Relaxed structures from a DFT study of Be on Ga's site at the coherent twin boundary on (111) in GaAs (F-43m); a rotation twin

They can include metastable forms, forms that only their symmetry keeps from distorting, and reference structures, such as a clean host or a free molecule. Many lattices were held, and may come from another functional. Learned potentials proposed many of the starting structures, and made any amorphous part.

A periodic cell with the fault and a point defect at one site (120 As, 1 Be and 119 Ga atoms, charge -1), relaxed in r2SCAN:
240
Lattice="12.0318 -6.9465 0 0 13.8931 0 0 0 32.7749" pbc="T T T"
As 6.015 -3.474 2.449
As 10.026 -3.474 2.448
As -0.001 0 2.449
As 4.01 -0.001 2.448
As 2.004 3.473 2.448
As 6.015 3.473 2.449
As 10.026 3.473 2.448
As -0.001 6.946 2.45
As 8.021 6.946 2.448
As 2.005 10.42 2.448
As 8.02 0 2.451
As 4.01 6.946 2.452
Ga 8.021 -4.632 3.273
Ga 2.005 -1.158 3.274
Ga 6.014 -1.158 3.275
Ga 10.027 -1.159 3.275
Ga 0 2.315 3.274
Ga 4.01 2.315 3.273
Ga 8.021 2.317 3.274
Ga 2.004 5.788 3.275
Ga 6.017 5.788 3.274
Ga 10.026 5.789 3.274
Ga 0 9.263 3.273
Ga 4.01 9.263 3.274
As 8.022 -4.632 5.724
As 2.003 -1.157 5.724
As 6.012 -1.159 5.726
As 10.028 -1.16 5.726
As 0 2.313 5.724
As 4.008 2.314 5.724
As 8.021 2.318 5.726
As 2.002 5.786 5.726
As 6.018 5.788 5.726
As 10.028 5.79 5.724
As 0 9.264 5.724
As 4.009 9.265 5.726
Ga 10.028 -5.79 6.561
Ga 4.005 -2.312 6.563
Ga 8.02 -2.316 6.552
Ga 2.004 1.157 6.561
Ga 6.016 1.158 6.552
Ga 10.027 1.157 6.552
Ga 0 4.624 6.563
Ga 4.011 4.631 6.552
Ga 8.027 4.634 6.563
Ga 2.004 8.104 6.552
Ga 6.016 8.105 6.552
Ga 0 11.579 6.561
As 10.034 -5.794 9.021
As 3.996 -2.308 9.028
As 8.021 -2.317 9.016
As 1.997 1.153 9.022
As 6.014 1.158 9.016
As 10.027 1.158 9.016
As -0.001 4.614 9.028
As 4.01 4.629 9.016
As 8.035 4.639 9.028
As 2.004 8.105 9.016
As 6.017 8.105 9.016
As -0.001 11.587 9.021
Ga 8.029 -4.637 9.838
Ga 6.012 -1.161 9.837
Ga 10.029 -1.159 9.837
Ga 4.002 2.31 9.838
Ga 8.019 2.319 9.837
Ga 2.001 5.787 9.837
Ga 6.018 5.786 9.837
Ga -0.001 9.271 9.838
Ga 4.011 9.265 9.837
Ga 1.994 -1.152 9.895
Ga -0.001 2.303 9.896
Ga 10.036 5.794 9.896
As 8.03 -4.636 12.288
As 5.999 -1.152 12.287
As 10.03 -1.175 12.287
As 1.875 -1.083 12.335
As 0 2.165 12.335
As 4.001 2.31 12.288
As 8.034 2.326 12.287
As 2.002 5.772 12.287
As 6.032 5.794 12.287
As 10.157 5.864 12.335
As 0 9.273 12.287
As 3.998 9.273 12.287
Ga 6.021 -3.477 13.086
Ga 10.075 -3.512 13.077
Be 0 -0.001 13.094
Ga 3.952 -0.023 13.077
Ga 8.021 0 13.09
Ga 1.956 3.435 13.077
Ga 6.011 3.47 13.086
Ga 10.035 3.534 13.077
Ga 4.01 6.946 13.09
Ga 8.078 6.923 13.077
Ga 0 6.952 13.086
Ga 1.996 10.481 13.077
As 0 0 15.388
As 6.015 -3.473 15.547
As 10.029 -3.483 15.541
As 4 0.002 15.542
As 8.021 0 15.548
As 2.002 3.463 15.542
As 6.016 3.473 15.547
As 10.034 3.481 15.541
As 0 6.946 15.547
As 4.011 6.946 15.548
As 8.031 6.949 15.541
As 1.998 10.427 15.542
Ga 10.075 -5.817 16.327
Ga 1.956 1.129 16.327
Ga 0 11.633 16.327
Ga 4.004 -2.313 16.354
Ga 8.028 -2.321 16.354
Ga 6.007 1.154 16.354
Ga 10.028 1.167 16.354
Ga 0 4.624 16.354
Ga 4.003 4.625 16.354
Ga 8.026 4.634 16.354
Ga 2.004 8.113 16.354
Ga 6.025 8.101 16.353
As 10.034 -5.793 18.799
As 4.009 -2.315 18.818
As 8.023 -2.317 18.817
As 1.998 1.153 18.799
As 6.014 1.157 18.817
As 10.027 1.159 18.817
As 0 4.629 18.818
As 4.009 4.63 18.817
As 8.023 4.632 18.818
As 2.005 8.106 18.817
As 6.018 8.104 18.817
As 0 11.586 18.799
Ga 8.03 -4.637 19.623
Ga 2 -1.155 19.63
Ga 6.015 -1.16 19.632
Ga 10.028 -1.158 19.632
Ga 0 2.309 19.63
Ga 4.001 2.31 19.623
Ga 8.02 2.316 19.632
Ga 2.003 5.789 19.632
Ga 6.016 5.787 19.632
Ga 10.031 5.791 19.63
Ga 0 9.273 19.623
Ga 4.012 9.263 19.632
As 8.024 -4.633 22.087
As 2.005 -1.157 22.092
As 6.017 -1.158 22.093
As 10.027 -1.157 22.093
As 0 2.315 22.092
As 4.008 2.314 22.087
As 8.021 2.315 22.093
As 2.005 5.789 22.093
As 6.016 5.789 22.093
As 10.027 5.789 22.092
As 0 9.265 22.087
As 4.011 9.262 22.093
Ga 6.019 -3.475 22.913
Ga 10.027 -3.474 22.915
Ga 0 0 22.917
Ga 4.01 0 22.916
Ga 8.021 0 22.917
Ga 2.005 3.472 22.915
Ga 6.013 3.472 22.913
Ga 10.027 3.474 22.915
Ga 0 6.95 22.913
Ga 4.01 6.946 22.916
Ga 8.022 6.946 22.916
Ga 2.005 10.421 22.915
As 6.017 -3.474 25.388
As 10.027 -3.473 25.39
As 0.001 0 25.391
As 4.011 0 25.39
As 8.022 0 25.39
As 2.006 3.473 25.39
As 6.016 3.473 25.388
As 10.027 3.473 25.39
As 0.001 6.948 25.388
As 4.011 6.947 25.39
As 8.022 6.947 25.39
As 2.006 10.42 25.39
Ga 8.022 -4.631 26.212
Ga 2.006 -1.157 26.212
Ga 6.017 -1.158 26.211
Ga 10.028 -1.157 26.211
Ga 0.001 2.316 26.212
Ga 4.012 2.316 26.212
Ga 8.021 2.316 26.211
Ga 2.006 5.789 26.211
Ga 6.017 5.788 26.211
Ga 10.027 5.789 26.212
Ga 0.001 9.262 26.212
Ga 4.012 9.263 26.211
As 8.021 -4.631 28.669
As 2.005 -1.158 28.668
As 6.016 -1.158 28.668
As 10.026 -1.158 28.668
As 0 2.316 28.668
As 4.011 2.315 28.669
As 8.021 2.315 28.668
As 2.005 5.788 28.668
As 6.016 5.789 28.668
As 10.026 5.788 28.668
As 0 9.262 28.669
As 4.01 9.262 28.668
Ga 10.027 -5.789 29.489
Ga 4.011 -2.316 29.489
Ga 8.021 -2.315 29.49
Ga 2.005 1.158 29.489
Ga 6.016 1.158 29.49
Ga 10.027 1.158 29.49
Ga 0 4.631 29.49
Ga 4.011 4.631 29.49
Ga 8.021 4.631 29.489
Ga 2.006 8.104 29.49
Ga 6.016 8.104 29.49
Ga 0 11.578 29.489
As 10.026 -5.789 31.946
As 4.01 -2.316 31.946
As 8.021 -2.315 31.946
As 2.005 1.157 31.946
As 6.016 1.157 31.946
As 10.026 1.157 31.946
As -0.001 4.631 31.946
As 4.01 4.631 31.946
As 8.02 4.631 31.946
As 2.005 8.104 31.946
As 6.015 8.104 31.946
As 0 11.577 31.946
Ga 6.016 -3.473 32.77
Ga 10.026 -3.473 32.769
Ga 0 0 32.77
Ga 4.01 0 32.769
Ga 8.021 0 32.771
Ga 2.005 3.473 32.769
Ga 6.016 3.473 32.77
Ga 10.026 3.473 32.769
Ga 0 6.946 32.77
Ga 4.01 6.946 32.771
Ga 8.021 6.946 32.769
Ga 2.005 10.42 32.769

A periodic cell with the fault and a point defect at one site (120 As, 1 Be and 119 Ga atoms, charge -1), relaxed in r2SCAN:
240
Lattice="12.0318 -6.9465 0 0 13.8931 0 0 0 32.7749" pbc="T T T"
As 12.028 -6.943 2.276
As 6.012 -3.47 2.432
As 10.03 -3.477 2.427
As 3.996 0.001 2.428
As 8.018 0.004 2.433
As 12.028 0.004 2.432
As 1.994 3.469 2.427
As 6.012 3.476 2.432
As 10.026 3.488 2.427
As 4.006 6.95 2.433
As 8.027 6.947 2.428
As 1.998 10.434 2.428
Ga 12.028 -4.683 3.214
Ga 8.023 -4.63 3.239
Ga 6.004 -1.15 3.239
Ga 10.024 -1.163 3.239
Ga 1.953 -1.126 3.215
Ga 4.002 2.316 3.24
Ga 8.026 2.325 3.239
Ga 12.028 2.325 3.24
Ga 2 5.783 3.239
Ga 6.021 5.796 3.239
Ga 10.071 5.821 3.214
Ga 3.999 9.271 3.239
As 8.019 -4.629 5.702
As 12.028 -4.636 5.684
As 6.01 -1.153 5.701
As 10.022 -1.157 5.701
As 1.994 -1.15 5.684
As 4.005 2.318 5.702
As 8.02 2.32 5.701
As 12.028 2.321 5.702
As 2.001 5.79 5.701
As 6.014 5.793 5.701
As 10.03 5.797 5.684
As 4.004 9.267 5.701
Ga 10.028 -5.788 6.521
Ga 3.998 -2.307 6.514
Ga 8.016 -2.313 6.522
Ga 12.028 -2.323 6.514
Ga 1.997 1.159 6.521
Ga 6.013 1.163 6.522
Ga 10.025 1.16 6.522
Ga 4.009 4.634 6.522
Ga 8.027 4.64 6.514
Ga 12.028 4.64 6.521
Ga 2 8.107 6.522
Ga 6.012 8.11 6.522
As 10.023 -5.787 8.997
As 4.005 -2.312 8.992
As 8.017 -2.314 8.998
As 12.029 -2.317 8.992
As 2.003 1.16 8.997
As 6.014 1.16 8.998
As 10.024 1.159 8.998
As 4.009 4.633 8.998
As 8.021 4.635 8.992
As 12.029 4.633 8.997
As 2.002 8.105 8.998
As 6.012 8.107 8.998
Ga 8.018 -4.63 9.818
Ga 12.029 -4.631 9.818
Ga 2.001 -1.156 9.818
Ga 6.01 -1.156 9.816
Ga 10.025 -1.158 9.816
Ga 4.008 2.317 9.818
Ga 8.019 2.319 9.816
Ga 12.029 2.317 9.818
Ga 2.001 5.788 9.816
Ga 6.015 5.79 9.816
Ga 10.024 5.791 9.818
Ga 4.006 9.266 9.816
As 8.021 -4.631 12.277
As 2.005 -1.158 12.277
As 6.015 -1.158 12.275
As 10.027 -1.158 12.275
As 0 2.315 12.277
As 4.01 2.316 12.277
As 8.021 2.316 12.275
As 2.005 5.788 12.275
As 6.016 5.788 12.275
As 10.026 5.789 12.277
As 0 9.262 12.277
As 4.01 9.263 12.275
Ga 6.015 -3.473 13.096
Ga 10.026 -3.474 13.096
Ga 0 0 13.097
Ga 4.01 0 13.096
Ga 8.021 0 13.094
Ga 2.005 3.473 13.096
Ga 6.016 3.473 13.096
Ga 10.026 3.473 13.096
Ga -0.001 6.946 13.096
Ga 4.01 6.946 13.094
Ga 8.021 6.946 13.096
Ga 2.005 10.42 13.096
As 6.019 -3.476 15.555
As 10.029 -3.475 15.554
As 0.003 -0.002 15.555
As 4.013 -0.002 15.554
As 8.024 -0.002 15.553
As 2.008 3.471 15.554
As 6.018 3.471 15.555
As 10.029 3.471 15.554
As 0.003 6.944 15.555
As 4.013 6.944 15.553
As 8.023 6.944 15.554
As 2.008 10.417 15.554
Ga 10.029 -5.791 16.376
Ga 4.013 -2.318 16.376
Ga 8.023 -2.317 16.376
Ga 2.008 1.155 16.376
Ga 6.019 1.155 16.376
Ga 10.028 1.155 16.376
Ga 0.002 4.629 16.376
Ga 4.013 4.629 16.376
Ga 8.023 4.628 16.376
Ga 2.008 8.102 16.376
Ga 6.018 8.102 16.376
Ga 0.002 11.575 16.376
As 10.03 -5.792 18.832
As 4.015 -2.319 18.832
As 8.026 -2.319 18.832
As 2.01 1.154 18.832
As 6.02 1.154 18.833
As 10.03 1.154 18.833
As 0.004 4.627 18.832
As 4.015 4.628 18.833
As 8.026 4.627 18.832
As 2.01 8.101 18.833
As 6.02 8.1 18.832
As 0.004 11.574 18.832
Ga 8.025 -4.634 19.655
Ga 6.02 -1.162 19.656
Ga 10.031 -1.161 19.656
Ga 0.004 2.312 19.655
Ga 4.015 2.312 19.655
Ga 8.025 2.312 19.656
Ga 2.009 5.785 19.656
Ga 6.02 5.785 19.655
Ga 10.031 5.785 19.655
Ga 0.004 9.258 19.655
Ga 4.015 9.259 19.656
Ga 2.009 12.732 19.655
As 8.027 -4.635 22.108
As 2.01 -1.161 22.108
As 6.02 -1.162 22.109
As 10.032 -1.161 22.109
As 0.005 2.312 22.107
As 4.014 2.311 22.108
As 8.025 2.313 22.109
As 2.009 5.785 22.109
As 6.021 5.784 22.108
As 10.031 5.785 22.108
As 0.005 9.26 22.108
As 4.016 9.259 22.109
Ga 6.022 -3.478 22.941
Ga 10.031 -3.477 22.939
Ga 0.004 -0.004 22.939
Ga 4.015 -0.004 22.939
Ga 8.025 -0.004 22.936
Ga 2.009 3.469 22.939
Ga 6.019 3.469 22.941
Ga 10.031 3.47 22.939
Ga 0.004 6.945 22.941
Ga 4.015 6.943 22.936
Ga 8.026 6.943 22.939
Ga 2.01 10.416 22.939
As 6.024 -3.478 25.407
As 10.031 -3.476 25.404
As 0.003 -0.002 25.403
As 4.012 -0.003 25.405
As 8.025 -0.002 25.401
As 2.007 3.47 25.404
As 6.014 3.468 25.407
As 10.03 3.473 25.405
As 4.014 6.945 25.401
As 8.026 6.944 25.404
As 0.003 6.951 25.407
As 2.009 10.42 25.405
Ga 8.031 -4.636 26.239
Ga 2.007 -1.158 26.238
Ga 6.019 -1.16 26.228
Ga 10.031 -1.159 26.228
Ga 0.003 2.312 26.237
Ga 4.008 2.311 26.24
Ga 8.024 2.314 26.228
Ga 2.008 5.787 26.228
Ga 6.02 5.786 26.228
Ga 10.032 5.788 26.237
Ga 0.004 9.267 26.24
Ga 4.015 9.261 26.228
As 8.036 -4.639 28.69
As 1.998 -1.153 28.684
As 6.015 -1.159 28.677
As 10.028 -1.157 28.677
As 0 2.306 28.683
As 3.996 2.307 28.69
As 8.021 2.317 28.677
As 2.004 5.789 28.677
As 6.017 5.788 28.677
As 10.035 5.794 28.684
As 0.001 9.28 28.69
As 4.012 9.263 28.677
Ga 4.003 -2.31 29.497
Ga 8.022 -2.319 29.495
Ga 6.013 1.16 29.495
Ga 10.031 1.16 29.495
Ga 0 4.622 29.497
Ga 4.011 4.627 29.495
Ga 8.03 4.636 29.497
Ga 2.002 8.106 29.495
Ga 6.02 8.107 29.495
Ga 10.038 -5.794 29.555
Ga 1.995 1.152 29.556
Ga 0.001 11.591 29.556
As 3.999 -2.308 31.948
As 8.032 -2.324 31.947
As 12.029 -2.324 31.948
As 5.998 1.155 31.947
As 10.027 1.177 31.947
As 3.995 4.622 31.947
As 8.028 4.639 31.948
As 2 8.123 31.947
As 6.029 8.101 31.947
As 10.154 -5.862 31.996
As 1.873 1.085 31.997
As 12.03 4.784 31.997
Ga 6.009 -3.468 32.746
Ga 10.033 -3.532 32.738
Ga 3.952 0.026 32.738
Ga 8.019 0.003 32.75
Ga 12.03 -0.003 32.747
Ga 1.994 3.415 32.738
Ga 6.019 3.479 32.747
Ga 10.073 3.514 32.738
Ga 4.008 6.949 32.75
Ga 8.076 6.972 32.738
Ga 1.955 10.46 32.738
Be 12.03 -6.943 32.756
